Relaxed structures: LaSnSbO6

In LaSnSbO6, a fraction x of the La atoms was replaced by Y. Every composition used one cell of 18 atoms with 2 of these sites, and the atoms and the lattice relaxed.

LaSnSbO6 (P-31m), relaxed in r2SCAN (VASP):
{"group": "P-31m", "cell": {"a": 5.343, "c": 10.554}, "sites": [["La", "2e", 0, 0, 0.2306], ["O", "6k", 0, 0.3624, 0.8903], ["O", "6k", 0, 0.3748, 0.3965], ["Sb", "2d", "1/3", "2/3", 0.5], ["Sn", "2c", "1/3", "2/3", 0]]}

LaYSn2Sb2O12 (P31m), relaxed in PBEsol (VASP):
{"group": "P31m", "cell": {"a": 5.326, "c": 10.131}, "sites": [["La", "1a", 0, 0, 0.4792], ["O", "3c", 0, 0.3485, 0.1288], ["O", "3c", 0, 0.3748, 0.6504], ["O", "3c", 0, 0.6364, 0.3563], ["O", "3c", 0, 0.6399, 0.8658], ["Sb", "2b", "1/3", "2/3", 0.7594], ["Sn", "2b", "1/3", "2/3", 0.2405], ["Y", "1a", 0, 0, 0.0172]]}

YSnSbO6 (P-31m), relaxed in PBEsol (VASP):
{"group": "P-31m", "cell": {"a": 5.303, "c": 9.785}, "sites": [["O", "6k", 0, 0.3507, 0.8831], ["O", "6k", 0, 0.3619, 0.3896], ["Sb", "2d", "1/3", "2/3", 0.5], ["Sn", "2c", "1/3", "2/3", 0], ["Y", "2e", 0, 0, 0.2314]]}
